Relaxed structures from a DFT study of the hcp Ru(0001) / 45.6 O atoms per nm² / hcp Ru(0001) junction

They can include metastable forms and reference structures, such as a clean host or a free molecule. Learned potentials proposed many of the starting structures, and made any amorphous part.

The stack (O26Ru101, net moment 2.3 μB), relaxed in r2SCAN under constraints:
127
Lattice="8.1131 0 0 -4.0565 7.0261 0 0 0 41" pbc="T T F"
Ru 0 1.561 6.5
Ru 2.704 1.561 6.5
Ru 5.409 1.561 6.5
Ru -1.352 3.903 6.5
Ru 1.352 3.903 6.5
Ru 4.057 3.903 6.5
Ru -2.704 6.245 6.5
Ru 0 6.245 6.5
Ru 2.704 6.245 6.5
Ru 0 0 8.631
Ru 2.704 0 8.631
Ru 5.409 0 8.631
Ru -1.352 2.342 8.631
Ru 1.352 2.342 8.631
Ru 4.057 2.342 8.631
Ru -2.704 4.684 8.631
Ru 0 4.684 8.631
Ru 2.704 4.684 8.631
Ru 5.409 1.564 10.727
Ru -2.699 6.248 10.741
Ru -0.004 1.56 10.757
Ru 2.708 1.554 10.752
Ru -1.363 3.903 10.758
Ru 1.357 3.9 10.777
Ru 4.057 3.901 10.752
Ru 0.003 6.253 10.754
Ru 2.704 6.255 10.752
Ru -1.352 2.348 12.89
Ru 1.358 2.325 12.918
Ru 4.032 2.348 12.898
Ru -2.721 4.728 12.897
Ru -0.006 4.679 12.896
Ru 2.718 4.687 12.905
Ru -4.022 7.013 12.9
Ru -1.374 7.001 12.933
Ru 1.366 7.014 12.899
Ru 5.38 1.579 14.915
Ru -0.023 1.64 15.018
Ru 2.747 1.599 15.024
Ru 1.337 3.818 14.983
Ru 3.973 3.829 15.006
Ru -1.37 3.861 15
Ru 0.112 6.211 14.995
Ru 2.643 6.229 15.014
Ru -2.694 6.246 15.12
O 8.036 0.073 16.194
O 2.948 0.075 16.325
O 5.249 4.506 16.328
O -0.061 3.27 16.416
O 1.433 5.796 16.645
O 5.262 1.744 16.853
Ru 4.139 3.217 17.609
Ru 4.66 0.164 17.84
Ru 1.247 4.021 17.762
O -0.109 5.408 18.502
O 3.486 1.614 18.574
O 2.951 4.534 18.557
O 6.311 0.428 18.826
O 0.642 2.413 18.765
O 5.803 3.519 18.791
O -2.825 6.519 18.904
Ru 1.895 1.246 19.712
Ru -1.215 2.127 19.722
Ru -1.624 5.149 19.662
Ru 3.437 6.069 19.684
O -1.022 6.833 20.527
O 1.65 5.686 20.58
O 0.1 0.752 20.714
O -0.552 3.756 20.656
O 5.28 1.868 20.786
O 2.471 2.825 20.776
O 4.792 4.976 20.903
Ru 4.66 0.103 21.53
Ru 1.122 4.069 21.59
Ru 4.182 3.19 21.786
Ru 3.893 6.388 22.206
O 6.284 0.394 22.619
O 3.589 1.372 22.591
O 2.935 4.645 22.574
O 0.19 5.486 22.569
O 0.511 2.584 22.969
O 5.714 3.803 23.177
Ru -2.357 5.525 24.333
Ru 0.428 0.815 24.367
Ru 3.15 0.784 24.436
Ru -0.9 3.069 24.415
Ru 5.852 0.681 24.51
Ru 4.436 3.029 24.493
Ru 1.678 3.074 24.542
Ru 3.026 5.355 24.477
Ru 0.376 5.464 24.526
Ru 1.761 1.518 26.544
Ru 7.164 1.54 26.517
Ru 5.792 3.904 26.544
Ru -0.996 6.216 26.517
Ru 4.466 6.221 26.483
Ru 4.459 1.523 26.561
Ru 0.379 3.88 26.563
Ru 3.126 3.863 26.572
Ru 1.759 6.208 26.57
Ru 0.398 0.746 28.662
Ru 3.104 0.745 28.69
Ru 5.813 0.745 28.705
Ru -0.961 3.095 28.669
Ru 1.748 3.091 28.677
Ru 4.465 3.087 28.701
Ru -2.312 5.446 28.696
Ru 0.391 5.442 28.702
Ru 3.105 5.437 28.706
Ru 1.749 1.534 30.816
Ru 4.453 1.534 30.816
Ru 7.157 1.534 30.816
Ru 0.396 3.876 30.816
Ru 3.101 3.876 30.816
Ru 5.805 3.876 30.816
Ru -0.956 6.218 30.816
Ru 1.749 6.218 30.816
Ru 4.453 6.218 30.816
Ru 0.396 0.753 32.947
Ru 3.101 0.753 32.947
Ru 5.805 0.753 32.947
Ru -0.956 3.095 32.947
Ru 1.749 3.095 32.947
Ru 4.453 3.095 32.947
Ru -2.308 5.437 32.947
Ru 0.396 5.437 32.947
Ru 3.101 5.437 32.947

One of the parted halves (O7Ru45), relaxed in r2SCAN with the first 18 atoms held:
52
Lattice="8.1131 0 0 -4.0565 7.0261 0 0 0 41" pbc="T T F"
Ru 0 1.561 6.5
Ru 2.704 1.561 6.5
Ru 5.409 1.561 6.5
Ru -1.352 3.903 6.5
Ru 1.352 3.903 6.5
Ru 4.057 3.903 6.5
Ru -2.704 6.245 6.5
Ru 0 6.245 6.5
Ru 2.704 6.245 6.5
Ru 0 0 8.631
Ru 2.704 0 8.631
Ru 5.409 0 8.631
Ru -1.352 2.342 8.631
Ru 1.352 2.342 8.631
Ru 4.057 2.342 8.631
Ru -2.704 4.684 8.631
Ru 0 4.684 8.631
Ru 2.704 4.684 8.631
Ru 0 1.56 10.723
Ru 2.705 1.561 10.723
Ru -2.704 6.246 10.723
Ru -0.004 6.247 10.75
Ru 2.708 6.247 10.75
Ru 5.409 1.563 10.761
Ru -1.354 3.902 10.762
Ru 1.352 3.898 10.751
Ru 4.058 3.902 10.762
Ru -1.343 2.334 12.909
Ru 4.048 2.335 12.909
Ru 1.352 2.363 12.887
Ru -2.704 4.695 12.908
Ru 0.024 4.697 12.894
Ru 2.68 4.696 12.894
Ru -1.331 7.013 12.885
Ru 1.352 6.999 12.893
Ru 4.036 7.013 12.885
Ru 0.002 1.56 15.028
Ru 2.702 1.561 15.026
Ru 5.409 1.673 15.04
Ru -1.448 3.849 15.038
Ru 4.152 3.849 15.038
Ru -2.705 6.247 15.025
Ru 1.351 3.88 15.083
Ru -0.019 6.256 15.082
Ru 2.723 6.256 15.081
O 5.408 0.095 16.242
O -0.083 4.637 16.242
O 2.786 4.637 16.241
O 0.016 0.007 16.263
O 2.688 0.009 16.261
O 1.352 2.323 16.266
O 5.408 3.123 16.441

One of the parted halves (O19Ru57), relaxed in r2SCAN with the first 18 atoms held:
76
Lattice="8.1131 0 0 -4.0565 7.0261 0 0 0 41" pbc="T T F"
Ru 1.471 0.459 30.934
Ru 4.175 0.459 30.934
Ru 6.88 0.459 30.934
Ru 0.119 2.801 30.934
Ru 2.823 2.801 30.934
Ru 5.528 2.801 30.934
Ru -1.233 5.143 30.934
Ru 1.471 5.143 30.934
Ru 4.175 5.143 30.934
Ru 1.471 2.021 33.065
Ru 4.175 2.021 33.065
Ru 6.88 2.021 33.065
Ru 0.119 4.363 33.065
Ru 2.823 4.363 33.065
Ru 5.528 4.363 33.065
Ru -1.233 6.705 33.065
Ru 1.471 6.705 33.065
Ru 4.175 6.705 33.065
O 5.547 4.121 18.248
O 1.217 0.078 18.293
O 2.927 5.249 18.537
O 6.295 1.344 18.627
O 3.294 2.022 18.627
O 0.172 6.194 18.623
O 0.55 3.24 18.67
Ru -1.703 5.722 19.194
Ru -1.36 3.1 19.341
Ru 3.917 3.722 19.4
Ru 3.597 7.02 19.368
Ru 1.522 1.679 19.483
Ru 4.629 0.882 19.591
Ru 1.292 4.862 19.555
O 4.649 5.513 20.227
O 2.725 0.285 20.476
O -0.223 1.65 20.503
O -0.576 4.606 20.486
O 2.001 6.618 20.518
O 2.225 3.234 20.578
O 4.87 1.934 21.315
Ru -2.071 5.674 21.64
Ru -1.342 2.425 21.92
Ru 3.598 3.315 22.109
Ru 6.657 0.003 22.514
Ru 4.151 0.539 22.528
O 5.497 3.982 22.572
O 2.573 4.885 22.632
O -3.437 6.733 22.56
O -0.564 5.781 22.946
O 0.122 2.845 23.267
Ru 1.551 2.031 24.517
Ru 6.88 1.989 24.544
Ru 2.873 4.406 24.504
Ru 0.104 4.462 24.534
Ru -3.844 6.67 24.506
Ru 4.191 2.07 24.566
Ru 5.512 4.313 24.628
Ru -1.222 6.736 24.648
Ru 1.455 6.714 24.648
Ru 1.456 0.5 26.64
Ru 5.542 2.782 26.638
Ru 4.169 5.157 26.643
Ru 4.156 0.479 26.718
Ru 6.881 0.455 26.666
Ru 0.148 2.804 26.652
Ru 2.818 2.804 26.655
Ru -1.233 5.124 26.674
Ru 1.471 5.134 26.651
Ru 1.468 2.028 28.825
Ru 4.175 2.034 28.805
Ru 6.881 2.018 28.813
Ru 0.112 4.362 28.811
Ru 2.824 4.364 28.811
Ru 5.522 4.358 28.811
Ru -1.25 6.701 28.795
Ru 1.477 6.703 28.804
Ru 4.175 6.703 28.815

One of the parted halves (O6Ru45), relaxed in r2SCAN with the first 18 atoms held:
51
Lattice="8.1131 0 0 -4.0565 7.0261 0 0 0 41" pbc="T T F"
Ru 0 1.561 6.5
Ru 2.704 1.561 6.5
Ru 5.409 1.561 6.5
Ru -1.352 3.903 6.5
Ru 1.352 3.903 6.5
Ru 4.057 3.903 6.5
Ru -2.704 6.245 6.5
Ru 0 6.245 6.5
Ru 2.704 6.245 6.5
Ru 0 0 8.631
Ru 2.704 0 8.631
Ru 5.409 0 8.631
Ru -1.352 2.342 8.631
Ru 1.352 2.342 8.631
Ru 4.057 2.342 8.631
Ru -2.704 4.684 8.631
Ru 0 4.684 8.631
Ru 2.704 4.684 8.631
Ru 0 1.559 10.727
Ru 2.704 1.559 10.727
Ru 5.409 1.559 10.727
Ru -2.704 6.25 10.749
Ru 0 6.25 10.749
Ru 2.704 6.25 10.749
Ru -1.352 3.902 10.768
Ru 1.352 3.902 10.767
Ru 4.057 3.902 10.767
Ru -1.352 2.347 12.896
Ru 1.352 2.347 12.896
Ru 4.057 2.347 12.896
Ru 0 4.68 12.898
Ru 2.704 4.68 12.898
Ru 5.409 4.68 12.898
Ru -1.352 7.006 12.911
Ru 1.352 7.006 12.911
Ru 4.057 7.006 12.911
Ru 0 1.615 14.975
Ru 2.705 1.615 14.974
Ru 5.409 1.616 14.975
Ru -1.352 3.828 15.056
Ru 1.352 3.828 15.056
Ru 4.057 3.828 15.056
Ru -2.704 6.273 15.094
Ru 0 6.273 15.094
Ru 2.705 6.273 15.094
O 0 0.143 16.255
O 2.705 0.143 16.255
O 5.409 0.143 16.255
O 0 4.587 16.272
O 2.704 4.587 16.271
O 5.409 4.587 16.271

One of the parted halves (O20Ru57), relaxed in r2SCAN with the first 18 atoms held:
77
Lattice="8.1131 0 0 -4.0565 7.0261 0 0 0 41" pbc="T T F"
Ru 1.471 0.459 30.934
Ru 4.175 0.459 30.934
Ru 6.88 0.459 30.934
Ru 0.119 2.801 30.934
Ru 2.823 2.801 30.934
Ru 5.528 2.801 30.934
Ru -1.233 5.143 30.934
Ru 1.471 5.143 30.934
Ru 4.175 5.143 30.934
Ru 1.471 2.021 33.065
Ru 4.175 2.021 33.065
Ru 6.88 2.021 33.065
Ru 0.119 4.363 33.065
Ru 2.823 4.363 33.065
Ru 5.528 4.363 33.065
Ru -1.233 6.705 33.065
Ru 1.471 6.705 33.065
Ru 4.175 6.705 33.065
O 6.667 2.269 16.1
Ru 6.605 2.303 17.753
O -3.178 6.571 18.527
O 5.393 3.521 18.598
O -0.213 5.793 18.634
O 5.991 0.743 18.685
O 2.85 1.594 18.718
O 0.085 2.659 18.761
O 2.489 4.636 18.849
Ru -1.968 5.195 19.38
Ru 3.207 6.434 19.53
Ru 4.244 0.446 19.642
Ru 3.609 3.192 19.595
Ru 1.139 1.192 19.685
Ru 0.681 4.346 19.71
O 4.419 4.979 20.408
O 1.443 6.139 20.571
O -1.607 6.933 20.559
O 1.861 2.855 20.677
O -0.515 1.006 20.85
O -0.991 4.013 20.835
O 4.732 1.907 21.029
Ru -2.214 5.415 21.777
Ru 6.526 2.302 21.909
Ru 2.711 6.6 22.088
Ru 3.376 3.041 22.185
Ru 4.367 0.551 22.517
O 2.435 4.711 22.632
O 5.285 3.769 22.69
O -3.511 6.611 22.659
O -0.591 5.826 22.875
O -0.001 2.76 23.269
Ru 1.545 2.007 24.476
Ru 0.079 4.435 24.504
Ru 4.198 2.038 24.614
Ru 6.823 1.967 24.562
Ru 2.833 4.395 24.56
Ru -1.186 6.73 24.596
Ru 1.521 6.712 24.616
Ru 4.234 6.665 24.576
Ru 5.482 4.293 24.657
Ru 1.477 0.499 26.629
Ru 0.143 2.802 26.644
Ru 2.804 2.798 26.649
Ru 1.46 5.133 26.636
Ru 4.17 0.459 26.698
Ru 6.885 0.457 26.668
Ru 5.542 2.78 26.672
Ru -1.224 5.134 26.66
Ru 4.172 5.153 26.672
Ru 1.467 2.023 28.812
Ru 4.169 2.026 28.796
Ru 6.888 2.018 28.811
Ru 0.111 4.359 28.81
Ru 2.818 4.363 28.809
Ru 5.523 4.362 28.818
Ru -1.242 6.7 28.8
Ru 1.477 6.699 28.801
Ru 4.179 6.703 28.815

One of the parted halves (O6Ru45), relaxed in r2SCAN with the first 18 atoms held:
51
Lattice="8.1131 0 0 -4.0565 7.0261 0 0 0 41" pbc="T T F"
Ru 0 1.561 6.5
Ru 2.704 1.561 6.5
Ru 5.409 1.561 6.5
Ru -1.352 3.903 6.5
Ru 1.352 3.903 6.5
Ru 4.057 3.903 6.5
Ru -2.704 6.245 6.5
Ru 0 6.245 6.5
Ru 2.704 6.245 6.5
Ru 0 0 8.631
Ru 2.704 0 8.631
Ru 5.409 0 8.631
Ru -1.352 2.342 8.631
Ru 1.352 2.342 8.631
Ru 4.057 2.342 8.631
Ru -2.704 4.684 8.631
Ru 0 4.684 8.631
Ru 2.704 4.684 8.631
Ru 0 1.561 10.721
Ru 2.703 1.563 10.745
Ru 5.41 1.563 10.745
Ru -1.352 3.899 10.742
Ru 1.352 3.899 10.742
Ru 4.057 3.902 10.755
Ru -2.708 6.247 10.755
Ru 0 6.238 10.774
Ru 2.708 6.247 10.755
Ru 0 0.014 12.934
Ru 2.723 0.01 12.877
Ru 5.39 0.01 12.877
Ru 1.367 2.333 12.884
Ru 4.056 2.319 12.92
Ru 6.746 2.333 12.884
Ru -2.692 4.679 12.899
Ru 0 4.698 12.905
Ru 2.692 4.679 12.899
Ru 0 1.562 15.043
Ru 2.716 1.572 15.039
Ru 5.396 1.572 15.039
Ru -1.375 3.888 15.033
Ru 1.375 3.888 15.033
Ru 4.057 3.991 14.969
Ru -2.797 6.184 15.047
Ru 2.796 6.184 15.047
Ru 0 6.231 15.079
O 0 4.654 16.249
O -1.419 7.017 16.231
O 1.419 7.018 16.231
O 1.4 2.347 16.264
O 6.713 2.347 16.264
O 4.056 5.389 16.421

One of the parted halves (O20Ru57), relaxed in r2SCAN with the first 18 atoms held:
77
Lattice="8.1131 0 0 -4.0565 7.0261 0 0 0 41" pbc="T T F"
Ru 1.471 0.459 30.934
Ru 4.175 0.459 30.934
Ru 6.88 0.459 30.934
Ru 0.119 2.801 30.934
Ru 2.823 2.801 30.934
Ru 5.528 2.801 30.934
Ru -1.233 5.143 30.934
Ru 1.471 5.143 30.934
Ru 4.175 5.143 30.934
Ru 1.471 2.021 33.065
Ru 4.175 2.021 33.065
Ru 6.88 2.021 33.065
Ru 0.119 4.363 33.065
Ru 2.823 4.363 33.065
Ru 5.528 4.363 33.065
Ru -1.233 6.705 33.065
Ru 1.471 6.705 33.065
Ru 4.175 6.705 33.065
O -1.333 4.144 17.068
Ru 6.618 2.536 18.062
O 4.901 3.36 18.287
Ru -2.107 5.077 18.446
O -3.178 6.765 18.463
O 6.008 0.783 18.784
O 2.878 1.574 18.892
O 0.192 2.661 18.873
O 2.516 4.678 18.888
O -0.306 5.717 18.952
Ru 3.274 6.48 19.559
Ru 3.587 3.239 19.66
Ru 4.263 0.378 19.751
Ru 1.205 1.172 19.85
Ru 0.77 4.312 19.859
O 4.692 5.009 20.179
O 1.536 6.113 20.643
O 2.613 0.089 20.897
O 1.879 2.836 20.861
O -0.85 4.002 20.948
O -0.467 0.996 20.962
O 4.778 1.961 21.093
Ru -2.108 5.363 21.63
Ru 6.575 2.343 21.93
Ru 2.781 6.592 22.173
Ru 3.399 3.078 22.251
Ru 4.223 0.507 22.416
O -3.447 6.426 22.637
O 5.313 3.795 22.673
O 2.403 4.716 22.672
O -0.625 5.77 22.943
O 0.036 2.767 23.301
Ru 1.556 2.011 24.483
Ru 0.089 4.449 24.514
Ru 4.251 6.645 24.535
Ru 4.21 2.019 24.608
Ru 6.837 1.967 24.565
Ru 2.845 4.39 24.575
Ru 1.495 6.728 24.602
Ru -1.198 6.751 24.609
Ru 5.491 4.289 24.657
Ru 1.468 0.496 26.629
Ru 2.813 2.794 26.648
Ru 1.461 5.138 26.634
Ru 4.169 0.458 26.7
Ru 6.88 0.453 26.665
Ru 0.147 2.798 26.657
Ru 5.547 2.78 26.665
Ru -1.224 5.128 26.665
Ru 4.178 5.156 26.669
Ru 1.468 2.023 28.81
Ru 4.172 2.024 28.797
Ru 6.887 2.017 28.812
Ru 0.113 4.36 28.811
Ru 2.819 4.364 28.81
Ru 5.521 4.361 28.821
Ru -1.243 6.701 28.799
Ru 1.475 6.699 28.805
Ru 4.176 6.702 28.812

One of the parted halves (O7Ru45), relaxed in r2SCAN with the first 18 atoms held:
52
Lattice="8.1131 0 0 -4.0565 7.0261 0 0 0 41" pbc="T T F"
Ru 0 1.561 6.5
Ru 2.704 1.561 6.5
Ru 5.409 1.561 6.5
Ru -1.352 3.903 6.5
Ru 1.352 3.903 6.5
Ru 4.057 3.903 6.5
Ru -2.704 6.245 6.5
Ru 0 6.245 6.5
Ru 2.704 6.245 6.5
Ru 0 0 8.631
Ru 2.704 0 8.631
Ru 5.409 0 8.631
Ru -1.352 2.342 8.631
Ru 1.352 2.342 8.631
Ru 4.057 2.342 8.631
Ru -2.704 4.684 8.631
Ru 0 4.684 8.631
Ru 2.704 4.684 8.631
Ru 0 1.562 10.723
Ru 2.701 1.564 10.75
Ru -1.352 3.903 10.723
Ru 1.352 3.903 10.723
Ru 5.412 1.563 10.75
Ru 4.056 3.906 10.761
Ru -2.706 6.245 10.762
Ru 0 6.241 10.751
Ru 2.706 6.245 10.762
Ru 0 0.011 12.909
Ru 2.728 0.014 12.894
Ru 5.385 0.014 12.894
Ru 1.373 2.33 12.885
Ru 4.057 2.316 12.894
Ru 6.739 2.33 12.886
Ru -2.695 4.678 12.909
Ru 0 4.706 12.886
Ru 2.694 4.678 12.909
Ru 0.001 1.564 15.026
Ru -1.35 3.904 15.028
Ru 1.35 3.903 15.027
Ru 4.056 4.015 15.039
Ru -2.801 6.191 15.039
Ru 2.799 6.191 15.04
Ru 2.685 1.573 15.082
Ru 5.428 1.572 15.083
Ru -0.001 6.223 15.083
O 4.057 2.438 16.241
O -1.435 6.979 16.241
O 1.434 6.979 16.243
O -1.335 2.351 16.263
O 1.336 2.353 16.264
O 0.001 4.666 16.266
O 4.057 5.466 16.443

One of the parted halves (O19Ru57), relaxed in r2SCAN with the first 18 atoms held:
76
Lattice="8.1131 0 0 -4.0565 7.0261 0 0 0 41" pbc="T T F"
Ru 1.471 0.459 30.934
Ru 4.175 0.459 30.934
Ru 6.88 0.459 30.934
Ru 0.119 2.801 30.934
Ru 2.823 2.801 30.934
Ru 5.528 2.801 30.934
Ru -1.233 5.143 30.934
Ru 1.471 5.143 30.934
Ru 4.175 5.143 30.934
Ru 1.471 2.021 33.065
Ru 4.175 2.021 33.065
Ru 6.88 2.021 33.065
Ru 0.119 4.363 33.065
Ru 2.823 4.363 33.065
Ru 5.528 4.363 33.065
Ru -1.233 6.705 33.065
Ru 1.471 6.705 33.065
Ru 4.175 6.705 33.065
O -1.229 3.813 16.844
Ru -1.799 5.1 18.098
Ru -1.29 2.511 18.187
O -2.935 6.638 18.543
O 5.216 3.552 18.627
O 6.156 0.77 18.712
O -0.119 5.65 18.836
O 0.414 2.759 18.926
O 3.169 1.624 19.031
O 2.683 4.714 18.962
Ru 3.454 6.486 19.643
Ru 4.465 0.305 19.769
Ru 1.423 1.209 19.828
Ru 3.794 3.348 19.904
Ru 0.931 4.381 19.92
O 4.467 5.099 20.574
O 1.822 6.129 20.777
O 2.724 0.054 20.888
O -0.267 1.058 20.867
O 4.99 1.906 20.909
O -0.766 4.083 20.924
O 2.014 2.907 20.958
Ru -2.103 5.387 21.678
Ru 6.667 2.396 21.857
Ru 4.185 0.655 22.382
Ru 3.308 3.143 22.48
Ru 2.755 6.986 22.541
O 5.331 3.759 22.651
O -3.409 6.481 22.671
O -0.559 5.819 22.919
O 0.081 2.819 23.286
Ru 1.56 2.037 24.477
Ru 6.868 1.971 24.519
Ru 2.86 4.411 24.539
Ru 0.11 4.467 24.502
Ru 4.22 2.025 24.621
Ru 5.515 4.29 24.642
Ru -3.822 6.63 24.566
Ru -1.191 6.748 24.609
Ru 1.451 6.695 24.578
Ru 1.472 0.501 26.633
Ru 0.142 2.802 26.642
Ru 2.811 2.812 26.647
Ru 6.87 0.45 26.654
Ru 4.158 0.469 26.722
Ru 5.556 2.78 26.655
Ru -1.218 5.138 26.68
Ru 1.465 5.139 26.653
Ru 4.175 5.152 26.67
Ru 1.467 2.024 28.813
Ru 4.176 2.029 28.809
Ru 6.89 2.017 28.804
Ru 0.115 4.359 28.817
Ru 2.822 4.366 28.82
Ru 5.525 4.36 28.818
Ru -1.247 6.701 28.806
Ru 1.479 6.701 28.802
Ru 4.176 6.705 28.808

One of the parted halves (O5Ru45), relaxed in r2SCAN with the first 18 atoms held:
50
Lattice="8.1131 0 0 -4.0565 7.0261 0 0 0 41" pbc="T T F"
Ru 0 1.561 6.5
Ru 2.704 1.561 6.5
Ru 5.409 1.561 6.5
Ru -1.352 3.903 6.5
Ru 1.352 3.903 6.5
Ru 4.057 3.903 6.5
Ru -2.704 6.245 6.5
Ru 0 6.245 6.5
Ru 2.704 6.245 6.5
Ru 0 0 8.631
Ru 2.704 0 8.631
Ru 5.409 0 8.631
Ru -1.352 2.342 8.631
Ru 1.352 2.342 8.631
Ru 4.057 2.342 8.631
Ru -2.704 4.684 8.631
Ru 0 4.684 8.631
Ru 2.704 4.684 8.631
Ru 0.001 1.563 10.731
Ru 2.703 1.565 10.739
Ru 5.409 1.562 10.735
Ru -1.351 3.904 10.732
Ru 1.351 3.902 10.72
Ru 0.001 6.242 10.741
Ru 4.054 3.9 10.775
Ru -2.703 6.246 10.79
Ru 2.7 6.246 10.774
Ru -0.001 0.005 12.915
Ru 2.725 0.012 12.888
Ru 5.38 0.017 12.905
Ru 1.378 2.323 12.907
Ru 4.057 2.31 12.904
Ru 6.742 2.331 12.887
Ru -2.702 4.679 12.915
Ru -0.004 4.714 12.907
Ru 2.706 4.685 12.905
Ru 1.328 3.89 14.92
Ru 0.037 1.604 14.966
Ru -1.297 3.914 14.967
Ru 4.037 3.999 15.048
Ru -2.795 6.194 15.044
Ru 2.779 6.182 15.047
Ru 2.647 1.591 15.054
Ru 5.438 1.578 15.098
Ru -0.004 6.18 15.056
O 3.993 2.423 16.245
O 1.391 6.931 16.244
O -1.417 6.99 16.229
O -1.197 2.432 16.253
O 4.048 5.46 16.443

One of the parted halves (O21Ru57), relaxed in r2SCAN with the first 18 atoms held:
78
Lattice="8.1131 0 0 -4.0565 7.0261 0 0 0 41" pbc="T T F"
Ru 1.471 0.459 30.934
Ru 4.175 0.459 30.934
Ru 6.88 0.459 30.934
Ru 0.119 2.801 30.934
Ru 2.823 2.801 30.934
Ru 5.528 2.801 30.934
Ru -1.233 5.143 30.934
Ru 1.471 5.143 30.934
Ru 4.175 5.143 30.934
Ru 1.471 2.021 33.065
Ru 4.175 2.021 33.065
Ru 6.88 2.021 33.065
Ru 0.119 4.363 33.065
Ru 2.823 4.363 33.065
Ru 5.528 4.363 33.065
Ru -1.233 6.705 33.065
Ru 1.471 6.705 33.065
Ru 4.175 6.705 33.065
O 6.747 1.732 16.296
O -1.231 4.273 17.321
Ru 6.607 2.388 17.818
O 4.988 3.331 18.318
O -3.151 6.723 18.51
Ru -2.069 5.09 18.695
O 6.044 0.775 18.8
O 0.137 2.571 18.81
O 2.868 1.566 18.884
O 2.518 4.651 18.905
O -0.272 5.82 18.985
Ru 3.276 6.481 19.586
Ru 3.593 3.191 19.661
Ru 4.289 0.443 19.792
Ru 0.761 4.324 19.813
Ru 1.194 1.171 19.859
O 4.644 4.992 20.204
O 1.539 6.12 20.652
O 1.867 2.851 20.824
O 2.636 0.133 20.926
O -0.859 3.987 20.912
O -0.464 1.01 20.978
O 4.793 1.996 21.107
Ru -2.098 5.383 21.605
Ru 6.585 2.363 21.937
Ru 2.777 6.606 22.188
Ru 3.391 3.094 22.253
Ru 4.219 0.523 22.431
O -3.444 6.445 22.632
O 5.318 3.824 22.662
O 2.397 4.727 22.673
O -0.632 5.774 22.931
O 0.043 2.777 23.303
Ru 1.558 2.014 24.484
Ru 0.088 4.456 24.513
Ru 4.253 6.647 24.532
Ru 4.21 2.028 24.603
Ru 6.839 1.971 24.566
Ru 2.847 4.395 24.576
Ru -1.202 6.749 24.611
Ru 1.496 6.731 24.603
Ru 5.492 4.294 24.657
Ru 1.469 0.499 26.629
Ru 2.814 2.796 26.647
Ru 1.46 5.141 26.636
Ru 4.169 0.461 26.702
Ru 6.881 0.456 26.663
Ru 0.148 2.802 26.656
Ru 5.547 2.781 26.665
Ru -1.224 5.131 26.665
Ru 4.178 5.158 26.669
Ru 1.468 2.024 28.811
Ru 4.172 2.026 28.796
Ru 6.887 2.018 28.812
Ru 0.114 4.361 28.811
Ru 2.819 4.365 28.81
Ru 5.521 4.361 28.82
Ru -1.244 6.703 28.8
Ru 1.475 6.701 28.805
Ru 4.177 6.703 28.813

One of the parted halves (O19Ru57, net moment 2.2 μB), relaxed in r2SCAN with the first 18 atoms held:
76
Lattice="8.1131 0 0 -4.0565 7.0261 0 0 0 41" pbc="T T F"
Ru 1.471 0.459 30.934
Ru 4.175 0.459 30.934
Ru 6.88 0.459 30.934
Ru 0.119 2.801 30.934
Ru 2.823 2.801 30.934
Ru 5.528 2.801 30.934
Ru -1.233 5.143 30.934
Ru 1.471 5.143 30.934
Ru 4.175 5.143 30.934
Ru 1.471 2.021 33.065
Ru 4.175 2.021 33.065
Ru 6.88 2.021 33.065
Ru 0.119 4.363 33.065
Ru 2.823 4.363 33.065
Ru 5.528 4.363 33.065
Ru -1.233 6.705 33.065
Ru 1.471 6.705 33.065
Ru 4.175 6.705 33.065
O 5.552 4.129 18.239
O 1.201 0.076 18.285
O 6.29 1.36 18.635
O 3.292 2.007 18.607
O 0.55 3.251 18.644
O 2.899 5.219 18.56
O 0.145 6.206 18.581
Ru -1.714 5.735 19.192
Ru -1.363 3.123 19.338
Ru 3.947 3.685 19.4
Ru 3.584 7.023 19.369
Ru 1.514 1.677 19.472
Ru 1.269 4.867 19.53
Ru 4.622 0.883 19.584
O 4.642 5.507 20.223
O 2.719 0.292 20.471
O -0.222 1.66 20.5
O -0.581 4.616 20.494
O 1.98 6.611 20.516
O 2.235 3.236 20.55
O 4.881 1.93 21.311
Ru -2.072 5.682 21.635
Ru -1.337 2.421 21.923
Ru 3.611 3.323 22.086
Ru 6.66 0.002 22.517
Ru 4.154 0.546 22.534
O 5.504 3.988 22.57
O 2.58 4.884 22.625
O -3.438 6.737 22.558
O -0.566 5.79 22.944
O 0.128 2.847 23.269
Ru 1.551 2.03 24.52
Ru 6.881 1.99 24.543
Ru 2.872 4.405 24.501
Ru 0.105 4.464 24.534
Ru -3.843 6.671 24.506
Ru 4.192 2.073 24.566
Ru 5.513 4.314 24.627
Ru 1.456 6.714 24.648
Ru -1.223 6.736 24.65
Ru 1.456 0.501 26.641
Ru 5.543 2.783 26.638
Ru 4.169 5.156 26.641
Ru 4.157 0.48 26.717
Ru 6.882 0.456 26.666
Ru 0.149 2.805 26.652
Ru 2.818 2.805 26.655
Ru -1.233 5.125 26.674
Ru 1.471 5.134 26.651
Ru 1.468 2.028 28.826
Ru 4.175 2.035 28.805
Ru 6.881 2.018 28.813
Ru 0.112 4.363 28.81
Ru 2.824 4.364 28.811
Ru 5.522 4.358 28.81
Ru -1.25 6.701 28.795
Ru 1.477 6.703 28.804
Ru 4.175 6.703 28.815
